Relaxed structures from a DFT study of interstitial Li at the antiphase boundary on (110) in SiC (F-43m)

They can include metastable forms and reference structures, such as a clean host or a free molecule. Learned potentials proposed many of the starting structures, and made any amorphous part.

A guest at one site (C176LiSi176, charge +1), relaxed in r2SCAN:
353
Lattice="6.1609 -8.7129 0 6.1609 8.7129 0 0 0 34.0665" pbc="T T T"
Li 6.161 -7.429 0.679
Si 4.502 -6.242 0.672
Si 7.819 -6.242 0.672
C 6.161 -5.253 0.679
Si 1.543 -1.966 0.672
Si 4.622 -1.971 0.672
Si 7.699 -1.971 0.672
Si 10.778 -1.966 0.672
C 3.082 -0.881 0.679
C 6.161 -0.881 0.679
C 9.24 -0.881 0.679
Si 4.644 2.383 0.672
Si 7.677 2.383 0.672
C 3.137 3.519 0.679
C 6.161 3.485 0.679
C 9.185 3.519 0.679
C 6.161 7.851 0.679
Si 3.069 -4.126 2.243
Si 6.161 -4.147 2.232
Si 9.252 -4.126 2.243
C 4.62 -3.059 2.207
C 7.702 -3.059 2.207
Si 3.084 0.206 2.225
Si 6.161 0.207 2.227
Si 9.238 0.206 2.225
C 1.529 1.299 2.197
C 4.62 1.3 2.206
C 7.701 1.3 2.206
C 10.792 1.299 2.197
Si 6.161 4.568 2.232
C 4.628 5.667 2.214
C 7.693 5.667 2.214
Si 6.161 -8.586 2.355
Si 4.622 -6.323 3.75
Si 7.699 -6.323 3.75
Si 4.623 -1.97 3.748
Si 7.698 -1.97 3.748
Si 4.622 2.386 3.747
Si 7.7 2.386 3.747
C 6.161 -5.238 3.779
Si 1.555 -1.986 3.766
Si 10.767 -1.986 3.766
C 3.079 -0.882 3.779
C 6.161 -0.882 3.777
C 9.242 -0.882 3.779
C 3.081 3.474 3.776
C 6.161 3.474 3.778
C 9.241 3.474 3.776
C 6.161 7.793 3.845
Si 3.085 -4.149 5.343
Si 6.161 -4.142 5.339
Si 9.237 -4.149 5.343
C 4.62 -3.062 5.256
C 7.701 -3.062 5.256
Si 3.082 0.213 5.339
Si 6.161 0.213 5.337
Si 9.239 0.213 5.339
C 1.539 1.294 5.256
C 4.62 1.295 5.255
C 7.701 1.295 5.255
C 10.782 1.294 5.256
Si 6.161 4.563 5.341
C 4.617 5.641 5.267
C 7.705 5.641 5.267
Si 6.161 -8.495 5.372
Si 4.621 -6.339 6.79
Si 7.7 -6.339 6.79
Si 1.543 -1.983 6.794
Si 4.621 -1.982 6.788
Si 7.7 -1.982 6.788
Si 10.779 -1.984 6.794
Si 4.62 2.372 6.788
Si 7.701 2.372 6.788
C 6.161 -5.243 6.912
C 3.08 -0.887 6.912
C 6.161 -0.887 6.911
C 9.241 -0.887 6.912
C 3.079 3.466 6.914
C 6.161 3.466 6.914
C 9.242 3.466 6.914
C 6.161 7.824 6.926
C 6.161 -4.557 8.398
C 3.08 -0.201 8.399
C 6.161 -0.201 8.398
C 9.241 -0.201 8.399
C 3.08 4.155 8.399
C 6.161 4.155 8.399
C 9.242 4.155 8.399
C 6.161 8.51 8.408
Si 4.62 -3.465 8.534
Si 7.701 -3.465 8.534
Si 1.539 0.891 8.537
Si 4.62 0.891 8.534
Si 7.701 0.891 8.534
Si 10.782 0.891 8.537
Si 4.62 5.246 8.537
Si 7.701 5.246 8.537
Si 6.161 -5.658 9.983
Si 3.08 -1.302 9.984
Si 6.161 -1.301 9.983
Si 9.241 -1.302 9.984
Si 3.08 3.055 9.984
Si 6.161 3.054 9.984
Si 9.241 3.055 9.984
Si 6.161 7.41 9.988
C 4.62 -2.383 10.053
C 7.701 -2.383 10.053
C 1.54 1.974 10.054
C 4.62 1.973 10.053
C 7.701 1.973 10.053
C 10.781 1.974 10.054
C 4.62 6.329 10.055
C 7.701 6.329 10.055
C 6.161 -4.561 11.53
C 3.08 -0.205 11.53
C 6.161 -0.205 11.529
C 9.241 -0.205 11.53
C 3.08 4.151 11.53
C 6.161 4.151 11.53
C 9.241 4.151 11.53
C 6.161 8.508 11.532
Si 4.62 -3.475 11.57
Si 7.701 -3.475 11.57
Si 1.54 0.881 11.57
Si 4.62 0.881 11.57
Si 7.701 0.881 11.57
Si 10.781 0.882 11.57
Si 4.62 5.237 11.571
Si 7.701 5.237 11.571
Si 6.161 -5.655 13.085
C 4.62 -2.386 13.098
C 7.701 -2.386 13.098
Si 3.08 -1.299 13.085
Si 6.16 -1.298 13.085
Si 9.241 -1.299 13.085
C 1.54 1.971 13.099
C 4.62 1.971 13.098
C 7.701 1.97 13.098
C 10.781 1.971 13.099
Si 3.08 3.058 13.085
Si 6.161 3.058 13.085
Si 9.241 3.058 13.085
C 4.62 6.327 13.099
C 7.701 6.327 13.099
Si 6.16 7.414 13.087
C 6.161 -4.563 14.625
Si 4.62 -3.474 14.634
Si 7.701 -3.474 14.634
C 3.08 -0.207 14.625
C 6.16 -0.207 14.625
C 9.241 -0.207 14.625
Si 1.54 0.882 14.634
Si 4.62 0.882 14.634
Si 7.701 0.882 14.634
Si 10.781 0.882 14.634
C 3.08 4.15 14.625
C 6.161 4.149 14.625
C 9.241 4.15 14.625
Si 4.62 5.238 14.634
Si 7.701 5.238 14.634
C 6.16 8.506 14.626
Si 6.16 -5.654 16.17
C 4.62 -2.386 16.169
C 7.701 -2.386 16.169
Si 3.08 -1.298 16.17
Si 6.16 -1.298 16.17
Si 9.241 -1.298 16.17
C 1.54 1.971 16.169
C 4.62 1.971 16.169
C 7.701 1.971 16.169
C 10.781 1.971 16.169
Si 3.08 3.059 16.17
Si 6.16 3.059 16.17
Si 9.241 3.059 16.17
C 4.62 6.327 16.169
C 7.701 6.327 16.169
Si 6.16 7.415 16.17
C 6.16 -4.563 17.712
Si 4.62 -3.474 17.705
Si 7.701 -3.474 17.705
C 3.08 -0.207 17.712
C 6.16 -0.207 17.712
C 9.241 -0.207 17.712
Si 1.54 0.882 17.705
Si 4.62 0.882 17.705
Si 7.701 0.882 17.705
Si 10.781 0.882 17.705
C 3.08 4.15 17.712
C 6.16 4.149 17.712
C 9.241 4.15 17.712
Si 4.62 5.238 17.705
Si 7.701 5.238 17.705
C 6.16 8.506 17.712
C 4.62 -2.386 19.239
C 7.701 -2.386 19.239
C 1.54 1.971 19.239
C 4.62 1.971 19.239
C 7.701 1.971 19.239
C 10.781 1.971 19.239
C 4.62 6.327 19.239
C 7.701 6.327 19.239
Si 6.16 -5.655 19.254
Si 3.08 -1.299 19.254
Si 6.16 -1.299 19.254
Si 9.241 -1.299 19.254
Si 3.08 3.058 19.254
Si 6.16 3.058 19.254
Si 9.241 3.058 19.254
Si 6.16 7.414 19.254
C 6.161 -4.561 20.807
Si 4.62 -3.475 20.769
Si 7.701 -3.475 20.769
C 3.08 -0.205 20.807
C 6.161 -0.205 20.807
C 9.241 -0.205 20.807
Si 1.54 0.881 20.769
Si 4.62 0.881 20.769
Si 7.701 0.881 20.769
Si 10.781 0.881 20.769
C 3.08 4.151 20.807
C 6.161 4.151 20.807
C 9.241 4.151 20.807
Si 4.62 5.238 20.769
Si 7.701 5.238 20.769
C 6.161 8.508 20.806
C 4.62 -2.383 22.284
C 7.701 -2.383 22.284
C 1.54 1.974 22.284
C 4.62 1.973 22.284
C 7.701 1.973 22.284
C 10.781 1.974 22.284
C 4.62 6.33 22.283
C 7.701 6.33 22.283
Si 6.161 -5.658 22.355
Si 3.08 -1.302 22.355
Si 6.161 -1.302 22.356
Si 9.241 -1.302 22.355
Si 3.08 3.055 22.355
Si 6.161 3.054 22.355
Si 9.241 3.055 22.355
Si 6.161 7.411 22.354
Si 4.62 -3.465 23.804
Si 7.701 -3.465 23.804
Si 1.54 0.891 23.803
Si 4.62 0.891 23.804
Si 7.701 0.891 23.804
Si 10.781 0.891 23.803
Si 4.62 5.247 23.803
Si 7.701 5.247 23.803
C 6.161 -4.557 23.938
C 3.08 -0.201 23.938
C 6.161 -0.201 23.939
C 9.241 -0.201 23.938
C 3.08 4.155 23.938
C 6.161 4.155 23.938
C 9.241 4.155 23.938
C 6.161 8.511 23.935
C 6.161 -5.244 25.424
C 3.08 -0.888 25.424
C 6.161 -0.888 25.424
C 9.241 -0.888 25.424
C 3.08 3.468 25.423
C 6.161 3.467 25.423
C 9.241 3.468 25.423
C 6.161 7.824 25.419
Si 4.621 -6.339 25.549
Si 7.701 -6.339 25.548
Si 1.54 -1.983 25.547
Si 4.62 -1.982 25.55
Si 7.701 -1.982 25.55
Si 10.781 -1.983 25.547
Si 4.62 2.374 25.549
Si 7.701 2.374 25.549
Si 6.161 -8.501 26.989
Si 3.081 -4.145 26.997
Si 6.161 -4.144 26.998
Si 9.24 -4.145 26.997
Si 3.08 0.212 26.998
Si 6.161 0.212 26.999
Si 9.241 0.212 26.998
Si 6.161 4.567 26.997
C 4.62 -3.063 27.079
C 7.701 -3.063 27.079
C 1.539 1.292 27.077
C 4.62 1.292 27.079
C 7.701 1.292 27.079
C 10.782 1.292 27.078
C 4.62 5.648 27.075
C 7.701 5.648 27.075
C 6.161 7.825 28.542
Si 4.621 -6.327 28.583
Si 7.701 -6.327 28.583
C 6.161 -5.24 28.556
Si 1.542 -1.973 28.58
Si 4.621 -1.971 28.586
Si 7.7 -1.971 28.586
Si 10.779 -1.973 28.58
C 3.08 -0.884 28.556
C 6.161 -0.884 28.558
C 9.241 -0.884 28.556
Si 4.62 2.384 28.586
Si 7.701 2.384 28.586
C 3.079 3.47 28.554
C 6.161 3.47 28.555
C 9.242 3.47 28.554
Si 6.161 -8.5 30.069
Si 3.084 -4.152 30.098
Si 9.237 -4.152 30.098
Si 6.161 -4.146 30.101
C 4.62 -3.06 30.126
C 7.701 -3.06 30.126
Si 3.082 0.209 30.101
Si 6.161 0.209 30.104
Si 9.239 0.209 30.101
C 1.539 1.296 30.126
C 4.62 1.297 30.127
C 7.701 1.297 30.127
C 10.782 1.296 30.126
Si 6.161 4.56 30.099
C 4.617 5.644 30.116
C 7.705 5.644 30.116
Si 1.555 -1.987 31.637
Si 10.767 -1.987 31.637
C 6.161 7.794 31.589
Si 4.623 -6.324 31.653
Si 7.699 -6.324 31.653
C 6.161 -5.237 31.653
Si 4.623 -1.971 31.655
Si 7.698 -1.971 31.655
C 3.079 -0.881 31.653
C 6.161 -0.881 31.655
C 9.243 -0.881 31.653
Si 4.622 2.385 31.656
Si 7.7 2.384 31.656
C 3.081 3.475 31.656
C 6.161 3.476 31.654
C 9.241 3.475 31.656
Si 6.161 -8.587 33.071
Si 3.069 -4.127 33.18
Si 6.161 -4.148 33.192
Si 9.252 -4.127 33.18
C 4.62 -3.059 33.201
C 7.702 -3.059 33.201
Si 3.084 0.205 33.199
Si 6.161 0.205 33.197
Si 9.238 0.205 33.199
C 1.529 1.298 33.21
C 4.62 1.3 33.201
C 7.701 1.3 33.201
C 10.792 1.298 33.21
Si 6.161 4.567 33.192
C 4.628 5.666 33.194
C 7.694 5.667 33.194

A guest at one site (C176LiSi176, charge +1), relaxed in r2SCAN:
353
Lattice="6.1609 -8.7129 0 6.1609 8.7129 0 0 0 34.0665" pbc="T T T"
Si 4.621 -6.33 0.682
Si 7.702 -6.328 0.685
C 6.162 -5.241 0.685
Si 1.538 -1.974 0.688
Si 4.623 -1.974 0.688
Si 7.702 -1.971 0.682
Si 10.781 -1.971 0.682
C 3.081 -0.886 0.697
C 6.161 -0.882 0.683
C 9.242 -0.882 0.681
Si 4.621 2.385 0.685
Si 7.701 2.383 0.682
C 3.081 3.474 0.683
C 6.16 3.471 0.685
C 9.242 3.472 0.684
C 6.161 7.831 0.683
Si 6.161 -8.504 2.233
Si 3.081 -4.149 2.234
Si 6.162 -4.148 2.234
Si 9.242 -4.147 2.233
C 4.621 -3.062 2.213
C 7.701 -3.06 2.209
Si 3.081 0.208 2.242
Si 6.161 0.209 2.233
Si 9.242 0.209 2.232
C 1.541 1.296 2.211
C 4.62 1.296 2.211
C 7.701 1.296 2.21
C 10.782 1.296 2.21
Si 6.16 4.565 2.234
C 4.621 5.653 2.209
C 7.701 5.651 2.213
Si 4.621 -6.328 3.748
Si 7.701 -6.327 3.749
Si 7.701 -1.971 3.748
Si 10.782 -1.971 3.748
Si 4.621 2.386 3.749
Si 7.701 2.385 3.748
C 6.161 -5.241 3.779
Si 1.54 -1.972 3.75
Si 4.621 -1.972 3.75
C 3.081 -0.886 3.784
C 6.161 -0.885 3.779
C 9.242 -0.884 3.778
C 3.081 3.472 3.779
C 6.161 3.472 3.779
C 9.242 3.471 3.779
C 6.161 7.828 3.779
Si 6.161 -8.5 5.335
Si 3.081 -4.145 5.335
Si 6.161 -4.144 5.335
Si 9.242 -4.144 5.335
C 4.621 -3.064 5.257
C 7.701 -3.063 5.256
Si 3.081 0.212 5.338
Si 6.161 0.212 5.335
Si 9.242 0.212 5.334
C 1.541 1.293 5.257
C 4.621 1.293 5.257
C 7.701 1.293 5.256
C 10.782 1.293 5.256
Si 6.161 4.569 5.335
C 4.621 5.65 5.256
C 7.701 5.649 5.257
Si 4.621 -6.338 6.783
Si 7.702 -6.338 6.783
Si 1.54 -1.982 6.784
Si 4.621 -1.982 6.784
Si 7.701 -1.981 6.783
Si 10.782 -1.981 6.783
Si 4.621 2.375 6.783
Si 7.701 2.375 6.783
C 6.161 -5.244 6.911
C 3.081 -0.888 6.912
C 6.161 -0.888 6.91
C 9.242 -0.888 6.91
C 3.081 3.469 6.91
C 6.161 3.468 6.911
C 9.242 3.468 6.911
C 6.161 7.825 6.91
C 6.161 -4.557 8.396
C 3.081 -0.201 8.397
C 6.161 -0.201 8.396
C 9.242 -0.201 8.396
C 3.081 4.156 8.396
C 6.161 4.156 8.396
C 9.242 4.156 8.396
C 6.161 8.512 8.396
Si 4.621 -3.465 8.528
Si 7.701 -3.464 8.528
Si 1.541 0.892 8.528
Si 4.621 0.892 8.528
Si 7.701 0.892 8.528
Si 10.782 0.892 8.528
Si 4.621 5.248 8.528
Si 7.701 5.248 8.528
Si 6.161 -5.658 9.977
C 7.701 -2.382 10.05
Si 3.081 -1.301 9.977
Si 6.161 -1.301 9.977
Si 9.242 -1.301 9.976
C 7.701 1.974 10.05
C 10.782 1.974 10.05
Si 3.081 3.055 9.976
Si 6.161 3.055 9.977
Si 9.242 3.055 9.977
C 4.621 6.33 10.05
Si 6.161 7.412 9.976
C 4.621 -2.383 10.05
C 1.541 1.974 10.05
C 4.621 1.974 10.05
C 7.701 6.33 10.05
C 6.161 -4.561 11.527
C 3.081 -0.205 11.527
C 6.161 -0.205 11.527
C 9.242 -0.205 11.527
C 3.081 4.152 11.527
C 6.161 4.152 11.527
C 9.242 4.152 11.527
C 6.161 8.508 11.527
Si 4.621 -3.475 11.563
Si 7.701 -3.475 11.563
Si 1.541 0.882 11.563
Si 4.621 0.882 11.563
Si 7.701 0.882 11.563
Si 10.782 0.882 11.563
Si 4.621 5.238 11.563
Si 7.701 5.238 11.563
Si 6.161 -5.655 13.077
C 4.621 -2.385 13.095
C 7.701 -2.385 13.095
Si 3.081 -1.298 13.077
Si 6.161 -1.298 13.078
Si 9.242 -1.298 13.078
C 1.541 1.971 13.095
C 4.621 1.971 13.095
C 7.701 1.971 13.095
C 10.782 1.971 13.095
Si 3.081 3.058 13.078
Si 6.161 3.058 13.077
Si 9.242 3.058 13.078
C 4.621 6.328 13.095
C 7.701 6.327 13.095
Si 6.161 7.415 13.078
C 6.161 -4.563 14.622
Si 4.621 -3.474 14.626
Si 7.701 -3.474 14.627
C 3.081 -0.206 14.621
C 6.161 -0.206 14.622
C 9.242 -0.207 14.622
Si 1.541 0.882 14.626
Si 4.621 0.882 14.626
Si 7.701 0.882 14.627
Si 10.782 0.882 14.627
C 6.161 4.15 14.622
C 9.242 4.15 14.622
C 3.081 4.15 14.622
Si 4.621 5.239 14.627
Si 7.701 5.239 14.626
C 6.161 8.506 14.622
Si 6.161 -5.654 16.162
C 4.621 -2.386 16.165
C 7.701 -2.385 16.166
Si 3.081 -1.297 16.16
Si 6.161 -1.297 16.162
Si 9.242 -1.297 16.162
C 1.541 1.971 16.165
C 4.621 1.971 16.165
C 7.701 1.971 16.165
C 10.782 1.971 16.165
Si 3.081 3.059 16.162
Si 6.161 3.059 16.162
Si 9.242 3.059 16.162
C 4.621 6.328 16.166
C 7.701 6.327 16.165
Si 6.161 7.416 16.162
C 6.161 -4.563 17.709
Si 4.621 -3.475 17.697
Si 7.701 -3.474 17.698
C 3.081 -0.206 17.706
C 6.161 -0.206 17.709
C 9.242 -0.207 17.709
Si 1.541 0.882 17.697
Si 4.621 0.882 17.697
Si 7.701 0.882 17.698
Si 10.782 0.882 17.698
C 6.161 4.15 17.709
C 9.242 4.15 17.709
C 3.081 4.15 17.709
Si 4.621 5.239 17.698
Si 7.701 5.238 17.697
C 6.161 8.506 17.709
Si 6.161 -5.655 19.246
C 4.621 -2.386 19.234
C 7.701 -2.385 19.236
Si 3.081 -1.299 19.242
Si 6.161 -1.298 19.247
Si 9.242 -1.298 19.248
C 1.541 1.971 19.235
C 4.621 1.971 19.235
C 7.701 1.971 19.236
C 10.782 1.971 19.236
Si 3.081 3.059 19.247
Si 6.161 3.058 19.246
Si 9.242 3.058 19.247
C 4.621 6.328 19.236
C 7.701 6.327 19.234
Si 6.161 7.415 19.247
C 6.162 -4.561 20.804
Si 4.622 -3.476 20.76
Si 7.702 -3.474 20.763
C 3.081 -0.205 20.796
C 6.161 -0.204 20.804
C 9.242 -0.204 20.805
Si 1.541 0.881 20.76
Si 4.621 0.881 20.76
Si 7.702 0.882 20.763
Si 10.782 0.882 20.763
C 3.081 4.153 20.804
C 6.161 4.151 20.804
C 9.242 4.151 20.804
Si 4.621 5.239 20.763
Si 7.701 5.237 20.76
C 6.161 8.509 20.804
Si 6.162 -5.659 22.348
C 4.622 -2.384 22.278
C 7.702 -2.382 22.282
Si 3.081 -1.305 22.332
Si 6.162 -1.301 22.349
C 1.542 1.974 22.279
C 4.62 1.974 22.279
C 7.701 1.973 22.282
C 10.782 1.973 22.282
Si 3.081 3.057 22.349
Si 6.16 3.054 22.348
Si 9.242 3.054 22.349
C 4.621 6.331 22.282
C 7.7 6.329 22.278
Si 6.16 7.412 22.349
Si 9.242 -1.3 22.351
Si 4.625 -3.474 23.79
Si 7.701 -3.463 23.8
Si 1.538 0.893 23.793
Si 4.623 0.893 23.793
Si 7.702 0.894 23.801
Si 10.781 0.894 23.801
Si 7.697 5.239 23.79
Si 4.621 5.25 23.8
C 6.165 -4.561 23.934
C 3.081 -0.203 23.906
C 6.162 -0.199 23.937
C 9.242 -0.199 23.938
C 3.081 4.158 23.937
C 6.158 4.152 23.934
C 9.242 4.156 23.937
C 6.161 8.514 23.937
C 6.16 -5.242 25.425
C 3.081 -0.925 25.352
C 6.16 -0.883 25.425
C 9.242 -0.885 25.425
C 3.081 3.472 25.423
C 6.163 3.471 25.425
C 9.242 3.472 25.425
C 6.162 7.83 25.425
Si 4.619 -6.338 25.55
Si 7.703 -6.335 25.547
Si 1.523 -1.998 25.532
Si 4.639 -1.998 25.532
Si 7.704 -1.98 25.549
Si 10.78 -1.98 25.549
Si 4.619 2.378 25.547
Si 7.703 2.375 25.55
Si 3.081 0.131 26.87
Si 6.158 -8.501 27.007
Si 3.081 -4.141 27
Si 6.151 -4.123 26.987
Si 9.242 -4.143 26.998
Si 6.165 0.211 27.007
Si 9.242 0.211 27.004
Si 6.172 4.59 26.987
C 7.701 -3.061 27.082
C 4.613 -3.048 27.076
C 1.552 1.298 27.091
C 4.61 1.298 27.091
C 7.701 1.299 27.083
C 10.782 1.299 27.083
C 4.622 5.651 27.082
C 7.709 5.665 27.076
Si 4.598 -6.328 28.597
Si 7.586 -6.243 28.597
C 6.106 -5.196 28.56
Si 1.538 -1.964 28.596
Si 4.624 -1.964 28.596
Si 7.703 -1.97 28.596
Si 10.78 -1.97 28.596
C 3.081 -0.864 28.56
C 6.163 -0.882 28.56
C 9.242 -0.883 28.56
Li 3.081 1.271 28.561
Si 7.725 2.385 28.597
Si 4.736 2.47 28.597
C 3.081 3.458 28.56
C 6.216 3.517 28.56
C 9.242 3.484 28.561
C 6.16 7.831 28.56
Si 6.157 -8.507 30.115
Si 3.081 -4.144 30.122
Si 6.15 -4.126 30.133
Si 9.242 -4.146 30.122
C 7.701 -3.058 30.13
C 4.614 -3.046 30.136
Si 6.165 0.206 30.115
Si 9.242 0.207 30.117
C 1.551 1.298 30.12
C 4.61 1.298 30.12
C 7.701 1.3 30.13
C 10.782 1.3 30.13
Si 6.172 4.587 30.133
C 4.622 5.654 30.13
C 7.708 5.667 30.136
Si 3.081 0.129 30.246
Si 4.62 -6.328 31.672
Si 7.703 -6.324 31.674
C 6.161 -5.237 31.657
Si 1.526 -1.987 31.69
Si 4.636 -1.987 31.69
Si 7.704 -1.971 31.672
Si 10.779 -1.971 31.672
C 3.081 -0.919 31.725
C 6.16 -0.881 31.66
C 9.242 -0.881 31.659
Si 4.619 2.389 31.674
Si 7.703 2.385 31.672
C 3.081 3.476 31.661
C 6.162 3.476 31.657
C 9.242 3.476 31.66
C 6.162 7.832 31.66
Si 6.159 -8.505 33.213
Si 3.081 -4.154 33.215
Si 6.165 -4.153 33.216
Si 9.242 -4.147 33.213
C 4.625 -3.068 33.214
C 7.701 -3.059 33.204
Si 3.081 0.212 33.245
Si 6.163 0.208 33.213
Si 9.242 0.208 33.21
C 1.541 1.296 33.205
C 4.62 1.296 33.205
C 7.701 1.298 33.203
C 10.782 1.298 33.203
Si 6.157 4.56 33.216
C 7.698 5.645 33.214
C 4.621 5.653 33.204
